Relaxed crystal structures

U2BN2 (Cmcm), relaxed in r2SCAN:
{"group": "Cmcm", "cell": {"a": 3.57, "b": 21.804, "c": 3.326}, "sites": [["U", "4c", 0, 0.0759, 0.25], ["U", "4c", 0, 0.3054, 0.25], ["B", "4c", 0, 0.4818, 0.25], ["N", "4c", 0, 0.191, 0.25], ["N", "4c", 0, 0.4131, 0.25]]}

U5BN4 (I4/m), relaxed in r2SCAN:
{"group": "I4/m", "cell": {"a": 7.869, "c": 4.961}, "sites": [["B", "2a", 0, 0, 0], ["N", "8h", 0.1995, 0.3966, 0], ["U", "2b", 0, 0, 0.5], ["U", "8h", 0.3078, 0.1051, 0]]}

U9B2N9 (Cmmm), relaxed in r2SCAN:
{"group": "Cmmm", "cell": {"a": 3.478, "b": 46.418, "c": 3.452}, "sites": [["U", "2a", 0, 0, 0], ["U", "4j", 0, 0.4471, 0.5], ["U", "4i", 0, 0.1058, 0], ["U", "4j", 0, 0.3412, 0.5], ["U", "4i", 0, 0.2142, 0], ["B", "4j", 0, 0.2585, 0.5], ["N", "2c", 0.5, 0, 0.5], ["N", "4i", 0, 0.053, 0], ["N", "4j", 0, 0.394, 0.5], ["N", "4i", 0, 0.1591, 0], ["N", "4j", 0, 0.2908, 0.5]]}

U4BN4 (Cmcm), relaxed in r2SCAN:
{"group": "Cmcm", "cell": {"a": 3.456, "b": 41.52, "c": 3.472}, "sites": [["U", "4c", 0, 0.04, 0.25], ["U", "4c", 0, 0.398, 0.25], ["U", "4c", 0, 0.1612, 0.25], ["U", "4c", 0, 0.2796, 0.25], ["B", "4c", 0, 0.4905, 0.25], ["N", "4c", 0, 0.4544, 0.25], ["N", "4c", 0, 0.1016, 0.25], ["N", "4c", 0, 0.339, 0.25], ["N", "4c", 0, 0.2203, 0.25]]}
